Relaxed structures from a DFT study of interstitial N at the metastable form of the coincidence interface of RuAl(110) with O-terminated α-quartz SiO2(0001)

They can include metastable forms and reference structures, such as a clean host or a free molecule. Learned potentials proposed many of the starting structures, and made any amorphous part.

A slab (Al66NO72Ru66Si30, net moment 5.6 μB), relaxed in r2SCAN with the first 38 atoms held:
235
Lattice="0 8.4365 0 -14.9137 0 0 0 0 36.83" pbc="T T F"
Si -7.109 1.477 15.143
Si -12.149 1.539 15.18
Si -4.589 5.694 15.153
Si -9.642 5.775 15.157
Si -14.53 5.957 15.245
Si -2.191 1.655 15.305
O -5.841 2.028 15.995
O -3.254 6.054 16.011
O -13.243 0.809 16.136
O -10.845 1.827 16.102
O -10.687 4.999 16.139
O -5.65 5.104 16.231
O -13.221 6.101 16.18
O -8.434 6.204 16.172
O -8.008 0.705 16.287
O -0.905 1.721 16.315
O -3.345 1.263 16.419
O -0.666 5.483 16.441
Al -2.251 5.518 17.443
Al -5.066 1.272 17.483
Al -14.29 1.354 17.501
Ru -9.938 3.483 17.603
Ru -6.444 3.463 17.618
Al -10.987 1.09 17.748
Al -8.128 5.328 17.744
Al -11.145 5.762 17.732
Ru -9.379 7.643 17.661
Ru -12.75 7.711 17.687
Ru -3.587 7.673 17.713
Al -8.199 1.656 17.82
Ru -0.695 3.489 17.815
Al -14.022 5.457 17.786
Ru -6.732 7.784 17.778
Al -2.129 1.328 17.915
Ru -3.637 3.45 17.902
Al -5.231 5.747 17.865
Ru -0.716 7.587 17.907
Ru -12.616 3.34 17.99
O -14.093 2.003 6.42
O -3.802 2.925 6.524
O -8.694 2.971 6.539
N -13.621 3.104 6.545
O -10.568 7.749 6.518
O -6.336 7.024 6.603
O -1.226 7.034 6.571
O -9.627 2.114 7.544
O -12.025 5.117 7.485
O -4.75 2.128 7.56
O -2.255 6.335 7.6
O -7.23 6.25 7.704
O -12.538 6.455 7.805
Si -11.247 7.549 7.924
Si -13.107 3.977 7.977
Si -8.721 3.335 8.112
Si -3.825 3.36 8.081
Si -6.319 7.525 8.138
Si -1.296 7.549 8.103
O -1.889 0.544 8.478
O -12.093 0.349 8.591
O -6.969 0.454 8.628
O -4.467 4.72 8.589
O -9.459 4.607 8.701
O -14.396 4.656 8.67
O -12.447 2.939 9.009
O -7.484 2.987 9.097
O -2.607 2.998 9.074
O -10.199 7.098 9.115
O -5.063 7.223 9.113
O -0.138 7.213 9.167
Si -12.049 1.52 9.672
Si -2.04 1.613 9.68
Si -7.006 1.596 9.762
Si -14.492 5.821 9.784
Si -9.584 5.784 9.785
Si -4.553 5.828 9.752
O -10.566 1.69 10.305
O -5.55 1.823 10.439
O -0.622 1.913 10.372
O -3.117 6.093 10.449
O -13.069 6.029 10.496
O -8.123 6.047 10.451
O -3.059 1.029 10.797
O -8.046 1.145 10.916
O -13.073 1.209 10.908
O -5.6 5.306 10.868
O -0.621 5.361 10.935
O -10.569 5.281 10.981
Si -9.543 1.326 11.489
Si -4.485 1.255 11.513
Si -14.53 1.449 11.545
Si -7.056 5.506 11.535
Si -12.018 5.562 11.617
Si -2.069 5.601 11.578
O -4.983 8.288 12.138
O -0.191 0.103 12.244
O -7.488 4.092 12.195
O -2.537 4.183 12.192
O -9.953 8.38 12.223
O -12.511 4.218 12.36
O -9.572 2.532 12.573
O -4.311 2.316 12.731
O -14.505 2.576 12.713
O -6.946 6.614 12.71
O -11.974 6.742 12.717
O -1.995 6.709 12.767
Si -8.543 3.54 13.293
Si -3.456 3.535 13.337
Si -5.943 7.716 13.307
Si -10.981 7.838 13.338
Si -13.544 3.641 13.447
Si -1.093 7.886 13.406
O -6.795 0.496 13.921
O -11.859 0.629 13.893
O -4.435 4.653 13.939
O -9.299 4.819 13.917
O -14.435 4.824 14.105
O -2.042 0.53 14.158
O -7.833 2.772 14.516
O -5.074 7.091 14.507
O -2.52 3.044 14.58
O -10.195 7.172 14.575
O -0.121 7.315 14.569
O -12.757 2.945 14.67
Ru -6.612 1.347 19.708
Ru -12.63 1.456 19.653
Ru -3.617 5.54 19.72
Ru -9.619 5.591 19.741
Ru -0.626 1.335 19.805
Ru -9.633 1.361 19.78
Ru -3.715 1.394 19.789
Al -8.133 3.477 19.765
Ru -12.594 5.539 19.766
Ru -6.674 5.6 19.783
Ru -0.725 5.642 19.751
Al -11.116 7.684 19.752
Al -5.127 7.685 19.806
Al -14.216 3.524 19.939
Al -10.999 3.502 19.915
Al -5.222 3.501 19.86
Al -2.122 3.451 19.903
Al -14.035 7.693 19.858
Al -8.156 7.699 19.858
Al -2.237 7.738 19.887
Al -8.11 1.347 21.876
Al -14.082 1.367 21.925
Al -11.137 1.379 21.882
Al -5.173 1.375 21.916
Al -2.176 1.358 21.904
Ru -12.609 3.483 21.933
Ru -9.585 3.465 21.939
Ru -6.668 3.483 21.918
Ru -3.666 3.47 21.936
Al -14.117 5.591 21.901
Al -11.096 5.577 21.896
Al -8.156 5.606 21.902
Al -5.131 5.576 21.876
Al -2.183 5.592 21.925
Ru -12.59 7.691 21.895
Ru -9.648 7.703 21.903
Ru -6.63 7.687 21.916
Ru -3.678 7.694 21.93
Ru -0.672 7.694 21.93
Ru -0.696 3.474 21.987
Ru -12.605 1.366 24.012
Ru -9.63 1.376 24.001
Ru -6.645 1.371 24.02
Ru -3.656 1.363 24.03
Ru -0.691 1.371 24.032
Al -11.119 3.478 24.032
Al -5.147 3.469 24.035
Ru -12.612 5.583 24
Ru -9.624 5.575 24.024
Ru -6.633 5.573 24.007
Ru -3.671 5.588 24.032
Ru -0.687 5.581 24.033
Al -14.097 7.695 24.034
Al -11.13 7.691 24.017
Al -8.146 7.692 24.001
Al -5.148 7.696 24.028
Al -2.167 7.689 24.039
Al -14.089 3.474 24.065
Al -8.125 3.476 24.062
Al -2.196 3.477 24.083
Al -14.108 1.367 26.112
Al -11.126 1.377 26.091
Al -8.13 1.353 26.074
Al -5.147 1.367 26.126
Al -14.098 5.586 26.104
Al -11.137 5.578 26.088
Al -8.093 5.593 26.1
Al -5.17 5.576 26.131
Ru -12.617 7.699 26.148
Ru -9.662 7.688 26.118
Ru -6.629 7.691 26.104
Ru -3.657 7.697 26.138
Al -2.182 1.372 26.17
Ru -12.584 3.476 26.164
Ru -9.574 3.484 26.206
Ru -6.664 3.466 26.197
Ru -3.693 3.47 26.176
Ru -0.684 3.475 26.169
Al -2.194 5.577 26.167
Ru -0.683 7.693 26.153
Al -8.17 7.726 28.054
Ru -9.658 1.348 28.21
Ru -6.662 1.354 28.234
Al -14.087 3.476 28.2
Al -2.162 3.483 28.196
Ru -9.66 5.626 28.205
Al -14.076 7.698 28.214
Al -5.119 7.657 28.182
Al -2.204 7.684 28.188
Ru -0.653 1.341 28.344
Ru -12.596 1.392 28.283
Al -11.007 3.482 28.273
Al -5.233 3.49 28.302
Ru -12.586 5.567 28.271
Ru -6.666 5.638 28.336
Ru -3.713 5.551 28.307
Ru -0.635 5.608 28.314
Al -11.223 7.705 28.276
Ru -3.713 1.391 28.375
Ru -8.086 3.492 28.416
Al -2.187 5.574 30.135
Al -5.262 0.928 30.236
Al -2.162 1.366 30.176
Al -8.202 1.529 30.226
Ru -6.979 7.558 30.155
Ru -9.541 7.696 30.244
Ru -11.052 1.295 30.28
Al -14.053 1.719 30.292
Ru -12.375 3.493 30.33
Al -14.055 5.258 30.268
Al -8.332 5.259 30.289
Ru -11.046 5.695 30.273

A slab (Al66NO72Ru66Si30, net moment 6.6 μB), relaxed in r2SCAN with the first 38 atoms held:
235
Lattice="0 8.4365 0 -14.9137 0 0 0 0 36.83" pbc="T T F"
Si -7.109 1.477 15.143
Si -12.149 1.539 15.18
Si -4.589 5.694 15.153
Si -9.642 5.775 15.157
Si -14.53 5.957 15.245
Si -2.191 1.655 15.305
O -5.841 2.028 15.995
O -3.254 6.054 16.011
O -13.243 0.809 16.136
O -10.845 1.827 16.102
O -10.687 4.999 16.139
O -5.65 5.104 16.231
O -13.221 6.101 16.18
O -8.434 6.204 16.172
O -8.008 0.705 16.287
O -0.905 1.721 16.315
O -3.345 1.263 16.419
O -0.666 5.483 16.441
Al -2.251 5.518 17.443
Al -5.066 1.272 17.483
Al -14.29 1.354 17.501
Ru -9.938 3.483 17.603
Ru -6.444 3.463 17.618
Al -10.987 1.09 17.748
Al -8.128 5.328 17.744
Al -11.145 5.762 17.732
Ru -9.379 7.643 17.661
Ru -12.75 7.711 17.687
Ru -3.587 7.673 17.713
Al -8.199 1.656 17.82
Ru -0.695 3.489 17.815
Al -14.022 5.457 17.786
Ru -6.732 7.784 17.778
Al -2.129 1.328 17.915
Ru -3.637 3.45 17.902
Al -5.231 5.747 17.865
Ru -0.716 7.587 17.907
Ru -12.616 3.34 17.99
O -3.821 2.891 6.539
O -10.695 7.765 6.499
O -8.73 2.83 6.587
O -1.264 7.031 6.573
O -6.331 7.067 6.593
O -13.499 3.031 6.668
O -4.758 2.112 7.599
O -12.021 5.123 7.564
O -2.283 6.342 7.618
O -9.628 2.009 7.65
O -7.226 6.279 7.684
O -12.546 6.458 7.764
Si -13.149 3.914 7.931
Si -11.302 7.563 7.981
Si -8.736 3.276 8.14
Si -3.821 3.349 8.089
Si -6.302 7.538 8.138
Si -1.308 7.548 8.105
O -1.893 0.547 8.483
O -12.093 0.376 8.634
O -4.468 4.713 8.589
O -6.962 0.452 8.655
O -9.455 4.584 8.674
O -14.401 4.666 8.665
O -12.459 2.995 9.101
O -7.484 2.982 9.123
O -2.606 3.001 9.09
O -10.189 7.08 9.073
O -5.051 7.221 9.111
O -0.147 7.215 9.167
Si -12.057 1.57 9.707
Si -2.029 1.614 9.683
Si -4.547 5.822 9.748
Si -6.997 1.593 9.787
Si -14.494 5.815 9.769
Si -9.589 5.757 9.759
O -10.559 1.694 10.327
O -0.613 1.909 10.381
O -8.134 6.031 10.435
O -5.542 1.826 10.461
O -13.072 6.062 10.487
O -3.117 6.084 10.458
O -3.045 1.03 10.81
O -8.038 1.142 10.942
O -13.061 1.202 10.948
O -5.605 5.308 10.86
O -0.61 5.371 10.947
O -10.581 5.279 10.955
Si -9.539 1.323 11.506
Si -4.47 1.254 11.524
Si -7.06 5.506 11.523
Si -14.528 1.446 11.557
Si -12.03 5.562 11.596
Si -2.06 5.598 11.579
O -4.972 8.287 12.148
O -7.489 4.095 12.196
O -2.527 4.18 12.2
O -9.949 8.375 12.235
O -0.193 0.1 12.255
O -12.524 4.219 12.346
O -9.568 2.526 12.596
O -4.301 2.311 12.748
O -14.515 2.57 12.732
O -6.953 6.622 12.693
O -11.962 6.725 12.718
O -2 6.704 12.778
Si -8.537 3.542 13.297
Si -3.447 3.536 13.341
Si -5.948 7.715 13.303
Si -10.984 7.83 13.34
Si -13.545 3.64 13.443
Si -1.098 7.883 13.409
O -6.798 0.495 13.923
O -11.862 0.62 13.9
O -4.43 4.652 13.942
O -9.295 4.821 13.919
O -14.431 4.823 14.111
O -2.048 0.527 14.165
O -7.825 2.78 14.526
O -5.09 7.087 14.512
O -2.516 3.05 14.593
O -10.2 7.173 14.587
O -0.129 7.316 14.581
O -12.749 2.947 14.666
Ru -6.612 1.346 19.707
Ru -12.63 1.455 19.654
Ru -3.617 5.541 19.722
Ru -9.62 5.59 19.741
Ru -0.627 1.334 19.806
Ru -9.634 1.359 19.781
Ru -3.712 1.391 19.792
Al -8.133 3.476 19.764
Ru -12.595 5.538 19.767
Ru -6.673 5.599 19.782
Ru -0.726 5.641 19.752
Al -11.118 7.683 19.751
Al -5.125 7.685 19.806
Al -2.125 3.45 19.901
Al -14.216 3.522 19.939
Al -11 3.501 19.915
Al -5.218 3.499 19.857
Al -14.036 7.692 19.859
Al -8.155 7.698 19.858
Al -2.235 7.737 19.888
Al -8.109 1.347 21.875
Al -14.084 1.366 21.928
Al -11.144 1.378 21.883
Al -5.169 1.373 21.915
Al -2.173 1.356 21.906
Ru -12.61 3.481 21.934
Ru -9.588 3.463 21.938
Ru -6.665 3.481 21.914
Ru -3.664 3.469 21.938
Al -14.116 5.589 21.905
Al -11.1 5.575 21.897
Al -8.157 5.603 21.898
Al -5.129 5.575 21.876
Al -2.181 5.59 21.929
Ru -12.592 7.689 21.896
Ru -9.651 7.702 21.901
Ru -6.629 7.686 21.913
Ru -3.676 7.692 21.931
Ru -0.671 7.692 21.934
Ru -0.697 3.474 21.987
Ru -12.611 1.367 24.02
Ru -9.635 1.377 23.997
Ru -6.64 1.37 24.016
Ru -3.651 1.362 24.034
Ru -0.69 1.369 24.036
Al -11.125 3.479 24.035
Al -5.144 3.468 24.032
Ru -12.616 5.584 24.007
Ru -9.623 5.575 24.018
Ru -6.633 5.573 24.001
Ru -3.669 5.586 24.035
Ru -0.686 5.581 24.043
Al -14.098 7.695 24.041
Al -11.134 7.691 24.015
Al -8.147 7.693 23.994
Al -5.144 7.695 24.024
Al -2.163 7.688 24.045
Al -14.093 3.473 24.069
Al -8.123 3.474 24.052
Al -2.19 3.477 24.089
Al -14.113 1.367 26.138
Al -11.131 1.381 26.098
Al -8.132 1.353 26.062
Al -5.144 1.367 26.124
Al -14.105 5.588 26.111
Al -11.13 5.577 26.082
Al -8.093 5.593 26.092
Al -5.174 5.574 26.126
Ru -9.663 7.691 26.11
Ru -6.631 7.69 26.09
Ru -3.659 7.694 26.139
Al -2.177 1.372 26.193
Ru -12.588 3.476 26.172
Ru -9.569 3.483 26.193
Ru -6.669 3.465 26.184
Ru -3.693 3.47 26.175
Ru -0.679 3.456 26.183
Al -2.185 5.575 26.171
Ru -12.61 7.701 26.151
Ru -0.684 7.713 26.169
Al -8.167 7.727 28.037
Ru -9.646 1.347 28.199
Ru -6.664 1.352 28.217
Al -14.071 3.462 28.22
Al -10.999 3.483 28.246
Al -2.181 3.471 28.197
Ru -9.653 5.631 28.199
Al -14.072 7.695 28.2
Al -5.13 7.658 28.166
Al -2.213 7.685 28.182
Ru -12.606 1.391 28.312
Al -5.242 3.488 28.286
Ru -12.567 5.57 28.26
Ru -6.67 5.64 28.333
Ru -3.722 5.55 28.301
Ru -0.631 5.595 28.331
Al -11.217 7.714 28.279
Ru -0.665 1.342 28.432
Ru -3.712 1.386 28.385
Ru -8.085 3.497 28.412
Al -2.195 5.587 30.125
Ru -6.983 7.545 30.14
Al -5.292 0.931 30.234
Al -8.189 1.555 30.219
Ru -9.51 7.72 30.241
Ru -11.017 1.323 30.282
Al -2.413 1.307 30.326
Ru -12.281 3.552 30.335
Al -8.342 5.247 30.291
Al -14.027 5.253 30.258
Ru -11.024 5.75 30.27
Al -13.868 1.716 30.479
N -0.677 1.283 30.588

A slab (Al66NO72Ru66Si30, net moment 6.8 μB), relaxed in r2SCAN with the first 38 atoms held:
235
Lattice="0 8.4365 0 -14.9137 0 0 0 0 36.83" pbc="T T F"
Si -7.109 1.477 15.143
Si -12.149 1.539 15.18
Si -4.589 5.694 15.153
Si -9.642 5.775 15.157
Si -14.53 5.957 15.245
Si -2.191 1.655 15.305
O -5.841 2.028 15.995
O -3.254 6.054 16.011
O -13.243 0.809 16.136
O -10.845 1.827 16.102
O -10.687 4.999 16.139
O -5.65 5.104 16.231
O -13.221 6.101 16.18
O -8.434 6.204 16.172
O -8.008 0.705 16.287
O -0.905 1.721 16.315
O -3.345 1.263 16.419
O -0.666 5.483 16.441
Al -2.251 5.518 17.443
Al -5.066 1.272 17.483
Al -14.29 1.354 17.501
Ru -9.938 3.483 17.603
Ru -6.444 3.463 17.618
Al -10.987 1.09 17.748
Al -8.128 5.328 17.744
Al -11.145 5.762 17.732
Ru -9.379 7.643 17.661
Ru -12.75 7.711 17.687
Ru -3.587 7.673 17.713
Al -8.199 1.656 17.82
Ru -0.695 3.489 17.815
Al -14.022 5.457 17.786
Ru -6.732 7.784 17.778
Al -2.129 1.328 17.915
Ru -3.637 3.45 17.902
Al -5.231 5.747 17.865
Ru -0.716 7.587 17.907
Ru -12.616 3.34 17.99
O -3.821 2.891 6.539
O -10.697 7.766 6.5
O -8.731 2.83 6.587
O -1.264 7.032 6.573
O -6.332 7.067 6.593
O -13.501 3.03 6.667
O -4.758 2.112 7.6
O -12.022 5.123 7.562
O -2.284 6.343 7.617
O -9.627 2.008 7.651
O -7.227 6.279 7.684
O -12.547 6.458 7.763
Si -13.149 3.913 7.93
Si -11.303 7.563 7.981
Si -8.736 3.276 8.14
Si -3.821 3.349 8.089
Si -6.303 7.537 8.138
Si -1.307 7.548 8.105
O -1.893 0.548 8.483
O -12.095 0.375 8.636
O -4.468 4.713 8.588
O -6.962 0.452 8.655
O -9.457 4.582 8.675
O -14.401 4.665 8.665
O -12.458 2.995 9.1
O -7.484 2.982 9.122
O -2.606 3.001 9.09
O -10.189 7.079 9.073
O -5.051 7.22 9.111
O -0.147 7.215 9.167
Si -12.057 1.57 9.707
Si -2.029 1.615 9.683
Si -4.547 5.822 9.748
Si -6.997 1.593 9.787
Si -14.494 5.815 9.769
Si -9.589 5.757 9.76
O -10.559 1.694 10.327
O -0.613 1.909 10.382
O -8.134 6.03 10.434
O -5.543 1.826 10.461
O -13.071 6.062 10.487
O -3.117 6.084 10.458
O -3.046 1.03 10.809
O -8.038 1.143 10.942
O -13.061 1.204 10.949
O -5.605 5.307 10.86
O -0.61 5.371 10.947
O -10.581 5.28 10.956
Si -9.539 1.323 11.506
Si -4.47 1.254 11.524
Si -7.06 5.505 11.522
Si -14.528 1.446 11.557
Si -12.03 5.562 11.597
Si -2.06 5.598 11.58
O -4.972 8.287 12.148
O -7.489 4.095 12.196
O -2.526 4.18 12.2
O -9.949 8.375 12.235
O -0.193 0.1 12.255
O -12.525 4.218 12.345
O -9.569 2.526 12.597
O -4.301 2.311 12.748
O -14.516 2.57 12.733
O -6.953 6.622 12.693
O -11.963 6.725 12.719
O -2.001 6.704 12.778
Si -8.538 3.542 13.297
Si -3.447 3.536 13.341
Si -5.948 7.715 13.303
Si -10.984 7.83 13.34
Si -13.545 3.64 13.443
Si -1.098 7.883 13.409
O -6.798 0.495 13.923
O -11.862 0.619 13.9
O -4.43 4.652 13.942
O -9.295 4.821 13.919
O -14.431 4.823 14.111
O -2.048 0.527 14.165
O -7.826 2.78 14.526
O -5.09 7.087 14.512
O -2.516 3.05 14.593
O -10.2 7.173 14.586
O -0.129 7.316 14.581
O -12.748 2.947 14.666
Ru -6.612 1.346 19.708
Ru -12.629 1.454 19.655
Ru -3.617 5.54 19.721
Ru -9.618 5.59 19.741
Ru -0.627 1.334 19.805
Ru -9.633 1.359 19.781
Ru -3.713 1.392 19.792
Al -8.131 3.476 19.764
Ru -12.595 5.537 19.766
Ru -6.673 5.599 19.783
Ru -0.727 5.64 19.751
Al -11.116 7.682 19.751
Al -5.126 7.684 19.807
Al -2.126 3.449 19.901
Al -14.217 3.521 19.938
Al -10.998 3.5 19.914
Al -5.22 3.499 19.858
Al -14.036 7.692 19.857
Al -8.154 7.697 19.858
Al -2.238 7.737 19.887
Al -8.104 1.346 21.877
Al -14.086 1.366 21.924
Al -11.138 1.378 21.884
Al -5.172 1.373 21.918
Al -2.176 1.356 21.905
Ru -12.61 3.481 21.931
Ru -9.583 3.464 21.938
Ru -6.667 3.481 21.918
Ru -3.667 3.469 21.939
Al -14.117 5.589 21.901
Al -11.096 5.575 21.893
Al -8.153 5.604 21.902
Al -5.133 5.575 21.877
Al -2.185 5.59 21.927
Ru -12.592 7.689 21.893
Ru -9.646 7.702 21.903
Ru -6.629 7.686 21.917
Ru -3.679 7.692 21.931
Ru -0.673 7.691 21.93
Ru -0.699 3.474 21.986
Ru -12.611 1.365 24.011
Ru -9.625 1.375 23.998
Ru -6.638 1.368 24.027
Ru -3.656 1.36 24.032
Ru -0.694 1.37 24.034
Al -11.119 3.475 24.029
Al -5.145 3.465 24.04
Ru -12.612 5.582 23.996
Ru -9.624 5.573 24.02
Ru -6.631 5.57 24.011
Ru -3.674 5.584 24.038
Ru -0.688 5.579 24.033
Al -14.1 7.692 24.03
Al -11.131 7.692 24.009
Al -8.14 7.689 24.002
Al -5.148 7.695 24.032
Al -2.169 7.686 24.041
Al -14.092 3.473 24.063
Al -8.122 3.473 24.061
Al -2.196 3.476 24.087
Al -14.116 1.366 26.116
Al -11.124 1.379 26.078
Al -8.124 1.351 26.08
Al -14.097 5.587 26.1
Al -11.136 5.576 26.082
Al -8.098 5.592 26.097
Al -5.168 5.571 26.133
Ru -12.615 7.699 26.136
Ru -9.666 7.689 26.106
Ru -6.627 7.686 26.114
Ru -3.659 7.708 26.142
Al -5.144 1.363 26.155
Al -2.176 1.37 26.186
Ru -3.69 3.448 26.184
Ru -12.584 3.476 26.158
Ru -9.572 3.482 26.203
Ru -6.668 3.461 26.197
Ru -0.68 3.476 26.172
Al -2.198 5.575 26.166
Ru -0.683 7.692 26.153
Al -8.189 7.733 28.038
Ru -9.667 1.351 28.199
Al -14.081 3.475 28.202
Al -2.151 3.478 28.196
Ru -9.665 5.628 28.2
Al -14.073 7.701 28.203
Al -5.118 7.672 28.197
Al -2.188 7.692 28.186
Ru -6.651 1.345 28.273
Ru -12.587 1.394 28.261
Al -11.008 3.489 28.266
Al -5.238 3.489 28.285
Ru -12.586 5.569 28.261
Ru -6.684 5.641 28.339
Ru -3.718 5.555 28.298
Ru -0.632 5.608 28.316
Al -11.223 7.704 28.261
Ru -0.656 1.342 28.373
Ru -3.686 1.384 28.417
Ru -8.091 3.492 28.417
Al -2.209 5.577 30.119
Ru -7.046 7.494 30.135
Al -8.241 1.536 30.224
Ru -9.566 7.691 30.242
Ru -11.059 1.295 30.276
Al -1.975 1.388 30.316
Al -14.005 1.69 30.288
Ru -12.37 3.497 30.323
Al -8.378 5.209 30.302
Al -14.042 5.269 30.264
Ru -11.056 5.7 30.273
Al -5.399 0.907 30.379
N -3.708 1.388 30.607

A slab (Al66NO72Ru66Si30, net moment 6.7 μB), relaxed in r2SCAN with the first 38 atoms held:
235
Lattice="0 8.4365 0 -14.9137 0 0 0 0 36.83" pbc="T T F"
Si -7.109 1.477 15.143
Si -12.149 1.539 15.18
Si -4.589 5.694 15.153
Si -9.642 5.775 15.157
Si -14.53 5.957 15.245
Si -2.191 1.655 15.305
O -5.841 2.028 15.995
O -3.254 6.054 16.011
O -13.243 0.809 16.136
O -10.845 1.827 16.102
O -10.687 4.999 16.139
O -5.65 5.104 16.231
O -13.221 6.101 16.18
O -8.434 6.204 16.172
O -8.008 0.705 16.287
O -0.905 1.721 16.315
O -3.345 1.263 16.419
O -0.666 5.483 16.441
Al -2.251 5.518 17.443
Al -5.066 1.272 17.483
Al -14.29 1.354 17.501
Ru -9.938 3.483 17.603
Ru -6.444 3.463 17.618
Al -10.987 1.09 17.748
Al -8.128 5.328 17.744
Al -11.145 5.762 17.732
Ru -9.379 7.643 17.661
Ru -12.75 7.711 17.687
Ru -3.587 7.673 17.713
Al -8.199 1.656 17.82
Ru -0.695 3.489 17.815
Al -14.022 5.457 17.786
Ru -6.732 7.784 17.778
Al -2.129 1.328 17.915
Ru -3.637 3.45 17.902
Al -5.231 5.747 17.865
Ru -0.716 7.587 17.907
Ru -12.616 3.34 17.99
O -3.82 2.892 6.54
O -10.695 7.763 6.499
O -8.73 2.83 6.588
O -1.264 7.032 6.573
O -6.33 7.069 6.593
O -13.498 3.03 6.667
O -4.758 2.113 7.599
O -12.021 5.123 7.564
O -2.283 6.342 7.617
O -9.629 2.01 7.651
O -7.225 6.28 7.683
O -12.546 6.458 7.765
Si -13.149 3.914 7.931
Si -11.302 7.563 7.981
Si -8.736 3.277 8.14
Si -3.821 3.35 8.089
Si -6.302 7.539 8.138
Si -1.308 7.548 8.105
O -1.894 0.547 8.484
O -12.092 0.378 8.632
O -4.467 4.714 8.588
O -6.963 0.452 8.655
O -9.454 4.586 8.673
O -14.401 4.665 8.664
O -12.459 2.996 9.101
O -7.485 2.982 9.124
O -2.607 3.001 9.091
O -10.189 7.081 9.075
O -5.052 7.221 9.112
O -0.148 7.215 9.168
Si -12.057 1.57 9.707
Si -2.03 1.615 9.684
Si -4.547 5.823 9.748
Si -6.997 1.594 9.787
Si -14.495 5.814 9.769
Si -9.589 5.758 9.76
O -10.559 1.694 10.328
O -0.613 1.909 10.382
O -8.135 6.032 10.436
O -5.543 1.826 10.461
O -13.073 6.061 10.488
O -3.118 6.085 10.459
O -3.046 1.031 10.812
O -8.037 1.142 10.943
O -13.061 1.202 10.948
O -5.606 5.307 10.86
O -0.611 5.369 10.946
O -10.582 5.278 10.954
Si -9.539 1.324 11.507
Si -4.471 1.254 11.525
Si -7.061 5.505 11.523
Si -14.528 1.446 11.557
Si -12.03 5.561 11.597
Si -2.061 5.598 11.58
O -4.973 8.287 12.148
O -7.489 4.095 12.196
O -2.528 4.179 12.199
O -9.947 8.375 12.236
O -0.192 0.1 12.255
O -12.523 4.219 12.348
O -9.569 2.527 12.597
O -4.302 2.311 12.749
O -14.515 2.57 12.732
O -6.952 6.621 12.695
O -11.962 6.726 12.717
O -2 6.703 12.778
Si -8.538 3.542 13.297
Si -3.448 3.535 13.341
Si -5.948 7.715 13.303
Si -10.984 7.83 13.34
Si -13.544 3.64 13.443
Si -1.098 7.883 13.409
O -6.799 0.494 13.923
O -11.862 0.62 13.9
O -4.43 4.652 13.943
O -9.295 4.821 13.919
O -14.431 4.823 14.111
O -2.048 0.527 14.165
O -7.825 2.78 14.526
O -5.089 7.087 14.512
O -2.516 3.05 14.592
O -10.2 7.173 14.587
O -0.129 7.316 14.582
O -12.749 2.947 14.667
Ru -6.612 1.346 19.707
Ru -12.63 1.455 19.653
Ru -3.617 5.542 19.721
Ru -9.619 5.591 19.739
Ru -0.628 1.334 19.806
Ru -9.633 1.36 19.78
Ru -3.713 1.391 19.792
Al -8.132 3.477 19.763
Ru -12.595 5.538 19.766
Ru -6.673 5.6 19.782
Ru -0.725 5.641 19.751
Al -11.118 7.684 19.753
Al -5.126 7.685 19.809
Al -14.217 3.522 19.937
Al -10.998 3.501 19.914
Al -5.219 3.5 19.857
Al -2.126 3.451 19.9
Al -14.036 7.693 19.86
Al -8.153 7.698 19.86
Al -2.237 7.737 19.889
Al -8.105 1.347 21.874
Al -14.082 1.367 21.925
Al -11.142 1.378 21.88
Al -5.171 1.375 21.916
Al -2.178 1.359 21.906
Ru -12.61 3.483 21.929
Ru -9.584 3.464 21.937
Ru -6.666 3.483 21.915
Ru -3.666 3.47 21.937
Al -14.12 5.59 21.902
Al -11.096 5.576 21.894
Al -8.156 5.606 21.897
Al -5.129 5.576 21.875
Al -2.181 5.591 21.924
Ru -12.594 7.689 21.897
Ru -9.649 7.703 21.901
Ru -6.625 7.687 21.92
Ru -3.675 7.694 21.938
Ru -0.674 7.696 21.938
Ru -0.698 3.473 21.985
Ru -12.611 1.363 24.013
Ru -9.631 1.377 23.991
Ru -6.638 1.371 24.02
Ru -3.655 1.362 24.039
Ru -0.693 1.366 24.035
Al -11.121 3.477 24.025
Al -5.143 3.47 24.035
Ru -12.613 5.583 23.997
Ru -9.622 5.574 24.019
Ru -6.632 5.577 24
Ru -3.667 5.591 24.033
Ru -0.689 5.582 24.034
Al -14.104 7.693 24.049
Al -11.129 7.69 24.015
Al -8.147 7.694 23.998
Al -5.136 7.698 24.046
Al -14.093 3.472 24.062
Al -8.12 3.475 24.058
Al -2.198 3.475 24.08
Al -2.167 7.69 24.059
Al -14.116 1.359 26.114
Al -11.121 1.375 26.08
Al -8.136 1.356 26.059
Al -5.14 1.368 26.132
Al -14.094 5.587 26.093
Al -11.134 5.575 26.08
Al -8.09 5.592 26.095
Al -5.17 5.588 26.111
Ru -12.611 7.696 26.148
Ru -9.66 7.686 26.114
Ru -6.633 7.695 26.099
Al -2.187 1.376 26.176
Ru -12.582 3.471 26.154
Ru -9.575 3.485 26.196
Ru -6.662 3.47 26.192
Ru -3.69 3.482 26.175
Ru -0.69 3.471 26.155
Al -2.194 5.576 26.169
Ru -3.64 7.696 26.188
Ru -0.695 7.689 26.193
Al -8.17 7.717 28.05
Ru -9.657 1.348 28.2
Ru -6.686 1.352 28.211
Al -14.065 3.457 28.184
Ru -9.657 5.623 28.199
Al -14.085 7.702 28.204
Al -5.127 7.685 28.17
Ru -12.587 1.383 28.265
Ru -0.667 1.387 28.341
Al -11.007 3.481 28.263
Al -5.268 3.474 28.313
Al -2.152 3.482 28.268
Ru -3.736 5.493 28.285
Ru -0.617 5.535 28.276
Ru -12.585 5.566 28.263
Ru -6.629 5.645 28.323
Al -11.216 7.697 28.27
Al -2.198 7.654 28.321
Ru -3.717 1.458 28.376
Ru -8.093 3.496 28.408
Al -2.197 0.925 30.234
Al -5.271 0.98 30.211
Al -8.212 1.545 30.219
Al -2.094 5.823 30.166
Ru -6.978 7.588 30.151
Ru -9.536 7.696 30.238
Ru -11.054 1.274 30.263
Al -14.062 1.71 30.259
Ru -12.36 3.47 30.326
Al -14.052 5.224 30.252
Al -8.306 5.274 30.271
Ru -11.047 5.688 30.263
N -2.229 7.579 30.375
